Relaxed structures: amorphous Ge30Ag19Te51

A learned potential made each cell by melting and quenching, and DFT then relaxed it at 0 K.

A cell of the glass, with its volume free (Ag18Ge29Te49), relaxed in r2SCAN+rVV10:
96
Lattice="13.9892 0 0 0 13.9892 0 0 0 13.9892" pbc="T T T"
Te 0.763 12.218 0.026
Ge 1.726 5.75 0.329
Te 9.185 3.586 0.357
Ge 8.287 10.359 0.475
Te 9.717 12.57 0.699
Te 4.033 4.17 0.772
Te 4.489 11.209 0.886
Ge 3.837 0.096 0.997
Ge 3.943 8.465 1.015
Te 10.101 8.474 0.976
Te 6.186 1.427 1.166
Te 11.213 1.802 1.295
Te 1.852 1.879 1.882
Te 12.279 5.729 1.91
Te 12.264 9.948 2.048
Te 1.575 8.568 2.217
Ge 4.845 6.321 2.256
Ag 7.477 13.342 2.283
Ge 13.135 3.249 2.503
Te 7.43 6.545 2.778
Te 6.952 10.657 2.795
Ge 8.308 3.961 2.922
Te 13.965 13.94 2.897
Ge 10.864 12.025 3.068
Ge 2.348 11.442 3.451
Ge 10.551 4.919 3.725
Ag 13.835 6.984 3.832
Ag 10.797 0.481 3.905
Ge 4.591 2.775 4.249
Te 3.404 9.079 4.424
Te 9.332 10.29 4.402
Te 3.528 5.365 4.474
Te 4.149 13.293 4.527
Te 8.166 0.352 4.83
Te 11.961 2.826 4.986
Ge 0.261 1.15 5.293
Ag 7.408 7.144 5.541
Ge 2.864 1.389 5.564
Te 13.157 9.131 5.642
Ge 0.891 11.128 5.607
Ge 8.497 2.916 5.706
Te 10.336 6.647 5.718
Te 0.542 5.174 5.843
Te 6.003 9.609 6.145
Ag 7.815 11.876 6.203
Ge 5.451 5.607 6.419
Te 13.114 13.039 6.548
Ag 10.284 13.337 6.628
Te 5.922 2.953 6.657
Ge 1.164 7.697 6.95
Ag 4.841 12.06 6.949
Ge 12.26 5.471 7.222
Te 2.276 10.906 7.924
Te 9.641 1.805 7.999
Te 3.029 1.017 8.26
Ag 6.973 8.188 8.274
Ge 10.742 9.207 8.305
Te 3.738 6.047 8.519
Te 13.88 2.413 8.685
Ge 11.487 3.549 8.656
Ag 6.728 10.961 8.734
Te 9.409 11.569 8.661
Te 7.88 5.696 8.757
Ge 0.379 12.474 9.013
Te 5.516 13.834 9.034
Te 13.492 6.921 9.079
Ag 3.975 3.4 9.303
Ag 1.295 4.745 9.538
Te 12.809 10.403 9.805
Ag 4.496 11.683 10.401
Ge 0.124 0.567 10.631
Ge 5.728 6.198 10.622
Te 5.682 9.167 10.66
Ag 9.056 1.727 10.818
Te 6.571 3.171 10.897
Ge 9.112 5.995 11.033
Te 10.259 8.343 10.953
Te 11.5 0.147 11.109
Ge 1.425 8.686 11.153
Ge 10.734 11.511 11.247
Te 10.928 4.043 11.278
Te 1.967 11.352 11.517
Te 7.582 13.268 11.524
Ag 12.545 6.276 11.776
Ge 3.452 3.502 11.974
Te 3.546 0.709 12.259
Te 0.756 4.048 12.336
Ag 7.862 8.878 12.364
Ge 6.146 1.181 12.518
Te 3.35 7.22 12.641
Ag 6.259 11.114 12.755
Ag 0.73 1.299 13.165
Te 7.63 6.157 13.182
Te 13.781 8.247 13.223
Ge 12.506 10.67 13.432
Ag 12.372 13.748 13.728

A cell of the glass, with its volume free (Ag20Ge31Te53), relaxed in r2SCAN+rVV10:
104
Lattice="14.4555 0 0 0 14.4555 0 0 0 14.4555" pbc="T T T"
Ge 9.184 5.546 0.114
Te 7.474 8.397 0.147
Te 3.687 9.897 0.203
Te 2.547 2.066 0.425
Ge 0.18 13.792 0.395
Ge 1.053 9.2 0.589
Te 8.961 12.277 0.663
Ge 4.251 7.458 1.35
Ge 11.324 11.35 1.56
Ge 5.965 0.507 1.782
Te 11.217 8.75 1.813
Ag 0.566 3.125 1.963
Ag 2.289 14.163 2.047
Te 13.23 5.145 2.13
Ge 4.291 2.27 2.343
Ge 6.916 10.008 2.343
Ag 8.743 3.063 2.433
Te 5.261 4.669 2.351
Te 1.726 7.253 2.426
Ag 3.316 11.492 2.36
Te 0.517 11.149 2.545
Te 12.5 0.47 2.619
Te 8.385 0.437 2.862
Te 9.216 5.645 3.148
Ge 9.191 9.334 3.427
Te 4.684 13.46 3.535
Ag 12.591 12.253 3.59
Te 5.59 8.039 3.653
Ge 11.385 4.156 3.8
Te 0.435 0.969 4.041
Ge 1.575 9.301 4.206
Ag 10.696 1.698 4.252
Ag 7.125 4.346 4.496
Ge 3.733 1.353 4.648
Te 10.161 11.616 4.586
Ag 0.228 3.674 4.734
Ge 4.099 10.118 4.824
Ag 8.047 13.673 5.297
Te 2.937 4.577 5.364
Te 13.97 8.183 5.474
Te 6.141 1.955 5.717
Te 9.505 7.934 5.696
Te 6.678 11.172 5.739
Te 13.655 12.415 6.135
Te 12.642 4.946 6.211
Ag 1.85 6.94 6.393
Ag 2.19 0.687 6.624
Ge 10.982 9.991 6.559
Te 2.653 12.365 6.615
Ag 13.767 0.724 6.722
Te 9.579 2.592 6.66
Te 6.623 5.664 6.935
Ag 6.978 8.574 6.862
Ge 4.768 3.734 7.112
Te 3.915 8.619 7.113
Ge 12.129 2.566 7.394
Ag 0.9 4.488 7.403
Ge 13.475 10.041 7.397
Te 9.654 14.328 7.47
Te 5.324 12.848 7.763
Ge 1.941 10.202 8.069
Te 9.651 11.16 8.492
Ag 8.626 4.735 8.623
Te 1.051 2.076 8.741
Te 10.647 6.864 8.774
Ge 3.66 2.444 9.076
Ge 7.421 14.445 9.054
Te 0.385 6.393 9.381
Te 7.109 9.148 9.814
Ge 11.853 10.629 9.91
Te 7.367 2.499 9.977
Te 0.431 12.946 9.999
Te 4.26 0.042 10.115
Te 12.043 2.988 10.112
Ge 12.475 5.583 10.279
Te 12.116 13.372 10.336
Ge 2.911 7.676 10.37
Te 5.449 6.813 10.518
Te 3.268 10.394 10.469
Ge 9.207 7.804 10.809
Te 3.769 4.087 11.132
Te 8.62 13.198 11.08
Ge 1.809 0.422 11.527
Ag 9.654 2.666 11.624
Ge 1.144 4.734 11.559
Ge 6.61 11.452 11.617
Te 8.587 5.449 11.735
Ge 0.97 10.912 11.82
Te 10.587 9.584 12.261
Ag 6.931 2.207 12.743
Te 12.393 6.483 12.748
Ag 14.377 8.563 12.751
Te 2.222 6.857 12.879
Te 13.825 1.161 13.043
Ge 11.637 14.063 12.959
Ag 5.325 7.005 13.303
Ge 8.281 10.514 13.27
Te 2.309 12.786 13.295
Ag 9.077 0.311 13.484
Te 6.104 14.232 13.773
Te 12.864 11.805 13.89
Ge 12.838 3.957 14.062
Te 6.582 4.59 14.235
Te 10.287 2.896 14.373

A cell of the glass, with its volume free (Ag18Ge29Te49), relaxed in r2SCAN+rVV10:
96
Lattice="13.9026 0 0 0 13.9026 0 0 0 13.9026" pbc="T T T"
Ag 8.243 7.412 0.072
Ge 9.64 12.269 0.221
Ge 11.917 3.933 0.668
Ag 12.99 8.972 0.679
Ag 3.533 5.157 0.885
Te 1.826 7.356 0.912
Ag 4.688 1.173 1.016
Te 11.068 6.85 0.982
Te 5.043 12.213 0.97
Ge 3.548 9.558 1.077
Te 6.305 5.789 1.246
Te 11.541 1.205 1.386
Te 7.547 1.479 1.416
Te 11.853 11.495 1.467
Ge 7.562 12.167 1.819
Te 1.282 0.553 1.986
Te 7.777 9.413 2.066
Ag 7.724 3.949 2.639
Ag 10.76 9.223 2.634
Te 1.472 10.659 2.749
Te 3.77 3.142 2.785
Te 13.691 4.502 2.804
Ge 5.241 8.892 2.847
Te 9.878 5.69 3.235
Ag 0.29 8.075 3.181
Ag 3.799 13.349 3.245
Ag 2.398 6.048 3.426
Ge 5.006 6.522 3.529
Ge 10.246 13.345 3.706
Ge 1.325 2.536 3.786
Ge 13.889 12.893 3.868
Ge 8.349 1.262 3.994
Ge 6.925 12.088 4.27
Ge 11.532 3.729 4.37
Ag 8.641 7.994 4.366
Ag 5.545 3.896 4.756
Te 12.067 8.28 4.927
Te 5.975 0.51 4.997
Te 4.927 10.495 4.953
Te 12.1 0.651 5.245
Te 8.306 3.512 5.422
Ge 1.882 10.63 5.482
Te 2.105 13.399 5.549
Te 6.474 6.726 5.719
Te 9.114 11.373 5.688
Te 12.891 10.839 5.756
Te 2.242 7.303 5.904
Ag 0.771 2.353 6.341
Te 13.034 4.766 6.368
Ag 7.107 9.352 6.401
Te 3.69 3.321 6.962
Te 9.589 6.395 7.446
Ag 6.413 3.357 7.522
Ge 13.836 7.395 7.556
Ag 6.564 0.371 7.723
Ag 12.004 13.062 7.701
Ge 2.924 5.669 7.857
Te 9.149 13.167 7.872
Te 10.618 2.536 8.139
Ge 11.631 4.999 8.69
Ge 3.951 9.883 8.691
Te 4.155 13.285 8.735
Te 11.477 9.889 8.907
Te 1.214 9.562 9.028
Te 0.677 1.782 9.103
Te 4.675 7.187 9.139
Te 7.146 9.605 9.115
Te 0.442 12.863 9.109
Te 7.636 5.191 9.297
Ge 9.455 8.295 9.329
Te 0.925 5.536 9.485
Ge 3.481 1.915 9.633
Ge 6.515 1.897 10.016
Ge 8.813 2.905 9.97
Ag 8.354 11.857 10.183
Ge 12.235 2.612 10.697
Te 11.27 0.083 11.131
Ge 4.047 10.567 11.237
Ge 4.68 12.988 11.319
Ge 3.492 7.078 11.544
Ge 1.327 8.487 11.476
Ge 12.035 10.371 11.53
Te 9.628 6.922 11.627
Te 7.12 13.794 11.726
Ag 13.617 12.513 11.818
Te 6.297 3.968 11.951
Te 12.743 7.726 11.965
Te 3.516 4.355 12.103
Te 3.173 0.922 12.448
Te 9.785 3.621 12.422
Te 9.439 10.346 12.35
Te 5.27 8.742 12.774
Te 1.845 10.803 12.808
Te 0.077 3.244 12.906
Ge 9.743 0.88 13.308
Ge 13.649 0.624 13.625

A cell of the glass, with its volume free (Ag20Ge31Te53), relaxed in r2SCAN+rVV10:
104
Lattice="14.4562 0 0 0 14.4562 0 0 0 14.4562" pbc="T T T"
Te 11.875 2.261 0.321
Ge 11.941 5.047 0.382
Ge 4.822 5.214 0.385
Te 9.302 5.639 0.493
Te 13.833 8.212 0.484
Ag 0.229 11.059 0.461
Te 0.864 4.404 0.607
Ge 7.47 3.595 0.992
Ag 7.618 11.039 1.028
Ag 5.003 12.602 1.253
Ge 3.061 2.825 1.431
Ge 1.439 6.944 1.437
Te 10.443 9.239 1.415
Te 2.888 10.779 1.425
Te 1.251 0.525 1.533
Ge 11.529 11.681 1.649
Te 6.037 7.133 1.834
Te 5.477 0.83 1.881
Ge 14.015 2.508 2.098
Te 9.542 13.129 2.607
Ag 10.958 1.007 2.892
Ge 12.615 8.191 2.869
Te 12.577 5.432 3.154
Ag 4.172 8.831 3.201
Te 13.646 11.677 3.193
Te 8.821 2.97 3.271
Te 6.28 10.843 3.524
Ge 7.546 0.565 3.713
Ag 8.935 9.961 3.653
Te 1.913 7.31 3.961
Ge 0.456 14.018 4.027
Ge 4.188 1.065 4.177
Te 2.625 3.201 4.193
Te 13.05 1.581 4.53
Ge 6.424 4.064 4.655
Ag 4.037 5.505 4.657
Te 3.676 13.024 4.792
Te 8.997 6.999 5.136
Ag 12.82 9.464 5.119
Ag 8.22 12.312 5.288
Ge 11.299 5.703 5.391
Te 6.141 1.63 5.883
Ag 4.681 9.917 5.862
Te 10.377 10.511 6.002
Te 5.503 7.257 6.184
Ge 8.044 4.843 6.424
Te 10.45 3.537 6.614
Te 13.145 7.051 6.581
Te 12.063 13.898 6.64
Te 9.344 0.053 6.729
Te 0.061 10.999 6.85
Te 2.554 14.112 7.109
Te 6.152 11.91 7.216
Ge 9.042 8.645 7.41
Ge 2.538 10.16 7.352
Ge 1.036 2.878 7.481
Te 3.474 3.972 8.179
Ag 4.647 1.508 8.344
Ge 12.591 1.807 8.309
Te 1.985 7.673 8.257
Ge 4.553 6.655 8.645
Te 11.297 7.618 8.684
Ag 13.281 12.646 8.845
Te 7.811 5.628 8.897
Ag 13.246 9.65 8.924
Ge 4.427 13.35 9.043
Ag 11.052 4.837 9.073
Te 14.057 4.479 9.184
Te 0.52 0.816 9.363
Ag 9.075 13.557 9.357
Te 7.475 11.033 9.529
Ag 5.961 3.728 9.721
Te 2.951 11.21 9.875
Te 10.949 11.506 9.902
Te 7.041 1.069 9.958
Ag 8.868 3.36 10.216
Te 5.548 8.923 10.275
Te 11.016 1.549 10.62
Ge 0.451 11.922 10.657
Ge 2.253 8.401 10.879
Ag 3.369 4.114 10.963
Ge 0.742 2.913 11.072
Te 14.274 9.476 11.533
Ge 3.353 14.214 11.533
Te 9.498 7.795 11.559
Ag 10.447 13.536 11.917
Te 12.143 5.355 11.98
Te 1.684 6.06 12.091
Ge 12.833 2.788 12.192
Ge 9.416 5.163 12.22
Ge 6.95 7.86 12.252
Te 6.066 5.35 12.398
Ge 6.3 0.921 12.468
Ge 11.152 10.487 12.498
Te 3.969 2.14 12.815
Te 8.543 11.377 12.786
Te 5.391 12.933 12.838
Te 1.183 13.38 12.777
Te 3.785 9.54 13.54
Te 8.505 1.743 13.661
Te 12.442 12.677 13.874
Ge 3.157 6.916 14.107
Ag 8.808 13.572 14.418
Ge 6.35 9.036 14.454

A cell of the glass, with its volume free (Ag18Ge29Te49), relaxed in r2SCAN+rVV10:
96
Lattice="14.1288 0 0 0 14.1288 0 0 0 14.1288" pbc="T T T"
Te 11.311 5.607 0.041
Te 1.102 13.667 0.002
Te 3.572 10.674 0.11
Te 13.363 10.276 0.249
Ge 3.329 0.985 0.412
Ag 12.93 1.078 0.631
Ag 14.101 6.394 0.566
Ag 5.866 9.276 0.658
Ge 4.135 5.034 1.092
Te 10.079 11.649 1.056
Te 0.015 3.628 1.232
Ge 7.335 11.48 1.161
Ge 5.95 3.241 1.496
Te 9.987 7.587 1.644
Ge 0.575 11.837 2.019
Te 5.76 6.958 2.124
Ge 1.989 2.237 2.255
Te 1.74 7.723 2.259
Ge 12.722 8.076 2.265
Te 7.821 13.981 2.252
Te 8.382 3.964 2.444
Ge 5.698 1.209 3.017
Ag 2.493 10.429 3.035
Te 12.974 13.675 3.099
Ge 12.224 3.568 3.193
Te 4.113 13.195 3.301
Te 3.494 3.904 3.69
Ge 10.312 10.998 3.736
Ge 8.057 6.33 3.88
Ge 0.827 0.95 4.021
Te 8.269 9.416 3.985
Te 12.67 9.966 4.19
Ge 9.376 2.065 4.278
Te 12.645 6.042 4.294
Ge 2.177 6.235 4.494
Ge 4.553 7.15 4.53
Te 4.384 9.69 4.93
Ge 7.293 13.039 4.86
Ge 10.223 5.983 5.26
Ge 2.495 13.827 5.303
Te 6.888 1.621 5.392
Te 13.622 2.671 5.438
Te 9.976 12.997 5.502
Te 6.409 6.007 6.023
Ag 6.81 10.592 6.065
Te 1.376 11.682 6.158
Ag 1.245 4.581 6.382
Te 9.684 3.757 6.483
Ag 2.556 9.093 6.917
Te 10.385 7.923 7.013
Te 3.559 1.168 7.124
Ag 7.561 8.129 7.476
Te 11.858 11.184 7.558
Te 5.339 13.084 7.727
Te 0.272 7.783 7.871
Ag 11.609 2.61 8.114
Ag 0.053 12.807 8.235
Ag 3.168 11.388 8.429
Te 2.969 4.992 8.464
Ge 9.611 12.274 8.606
Te 13.983 1.293 8.782
Te 7.388 10.649 8.752
Ge 13.11 9.636 9.221
Ge 10.579 6.626 9.313
Te 9.385 1.281 9.366
Te 4.188 8.835 9.378
Te 5.653 2.692 9.475
Te 12.406 4.839 9.719
Ge 2.161 7.158 9.656
Ag 1.861 2.895 9.851
Te 8.091 6.15 9.952
Ge 6.163 0.056 10.148
Ag 8.302 3.494 10.51
Te 0.632 11.165 10.569
Te 11.423 8.545 10.911
Te 3.575 13.576 10.982
Ag 3.767 10.751 11.314
Ge 10.751 0.44 11.382
Te 10.522 11.962 11.369
Te 13.287 1.168 11.454
Ag 11.135 3.557 11.786
Ge 5.017 3.487 11.878
Ag 13.002 6.496 12.106
Te 1.599 6.807 12.213
Te 5.154 6.063 12.291
Ge 13.147 12.365 12.446
Te 2.596 2.871 12.624
Ge 7.801 6.286 12.691
Te 7.662 9.016 12.72
Te 7.117 12.443 12.744
Ag 1.485 9.492 12.791
Te 6.796 2.163 13.297
Ge 4.616 12.963 13.312
Ag 8.896 4.091 13.472
Te 10.409 1.512 13.739
Ge 10.208 9.336 13.722

A cell of the glass, with its volume free (Ag20Ge31Te53), relaxed in r2SCAN+rVV10:
104
Lattice="14.4011 0 0 0 14.4011 0 0 0 14.4011" pbc="T T T"
Te 4.562 7.858 0.215
Ge 7.952 12.71 0.193
Te 1.913 4.7 0.28
Ag 5.616 13.831 0.323
Ge 4.315 3.378 0.474
Te 1.833 10.692 0.866
Te 12.516 6.671 1.043
Ge 13.565 10.461 1.281
Te 3.543 0.997 1.361
Te 10.907 2.379 1.366
Te 13.348 13.2 1.405
Te 0.001 3.099 1.482
Te 8.491 8.398 1.751
Te 5.141 11.366 1.842
Ge 10.312 5.1 1.855
Ge 8.358 2.096 2.048
Ge 5.331 5.106 2.091
Ge 7.816 10.977 2.131
Ge 1.387 12.784 2.59
Ag 5.83 7.694 2.676
Ag 12.983 8.587 3.057
Te 7.45 14.313 3.08
Te 7.635 4.345 3.247
Ag 1.418 1.763 3.384
Te 10.944 11.832 3.389
Te 1.825 7.653 3.606
Te 3.649 4.044 3.943
Ag 14.266 4.293 3.906
Ag 3.848 9.553 3.919
Ag 9.767 9.194 4.178
Ag 3.143 13.984 4.196
Te 11.466 4.895 4.302
Te 0.4 11.125 4.496
Te 7.651 11.142 4.81
Ge 9.237 13.328 4.826
Ge 4.235 1.661 5.231
Ge 12.715 12.618 5.319
Te 10.818 2.34 5.389
Te 5.6 7.704 5.367
Te 11.871 8.041 5.555
Ge 2.946 6.112 5.707
Te 4.218 11.878 5.677
Te 0.589 0.652 5.766
Ge 6.209 4.682 5.923
Ge 8.288 7.86 5.947
Ge 0.407 8.003 5.93
Te 6.723 1.959 6.252
Te 0.471 5.277 6.359
Ag 1.652 12.501 6.698
Ge 13.106 2.288 7.002
Te 12.356 10.505 7.008
Te 8.443 5.489 7.134
Te 2.613 2.493 7.238
Ag 9.788 14.003 7.204
Te 2.73 8.596 7.546
Ge 9.954 11.394 7.89
Ag 9.831 2.835 7.993
Te 4.409 4.657 7.981
Ge 4.479 12.815 8.178
Te 8.365 9.247 8.256
Te 7.201 13.423 8.417
Te 11.761 0.653 8.728
Ge 6.006 1.434 8.851
Te 11.484 4.992 8.926
Ag 3.5 0.632 9.182
Ag 10.106 7.394 9.208
Te 1.059 12.065 9.426
Te 13.144 8.318 9.51
Ge 1.119 9.437 9.463
Ag 3.662 6.91 9.575
Ge 13.75 3.076 9.699
Ag 12.871 12.713 9.713
Te 4.805 10.675 9.843
Te 8.134 2.441 10.184
Te 1.199 5.146 10.185
Te 6.479 6.83 10.364
Te 10.708 11.238 10.479
Te 1.156 1.038 10.628
Ag 7.092 12.205 10.857
Ge 9.435 13.511 11.004
Ge 6.87 4.435 11.347
Ge 13.92 6.7 11.426
Ge 11.89 5.318 11.468
Te 2.348 8.661 11.723
Te 4.851 14.109 11.989
Te 4.425 3.677 12.149
Ge 3.775 11.745 12.057
Te 9.946 7.048 12.17
Ag 1.398 3.314 12.326
Ag 4.225 6.44 12.28
Te 12.74 2.988 12.357
Ge 1.253 11.492 12.672
Te 7.624 10.479 12.91
Te 13.096 9.931 13.047
Ag 6.933 7.501 13.092
Ag 2.456 0.727 13.209
Ge 9.993 1.789 13.2
Te 14.38 13.887 13.157
Ge 0.418 7.774 13.517
Te 8.234 4.773 13.586
Te 10.379 13.423 13.657
Ge 5.084 10.33 13.775
Te 7.193 2.008 14.103
Ge 10.905 8.495 14.327
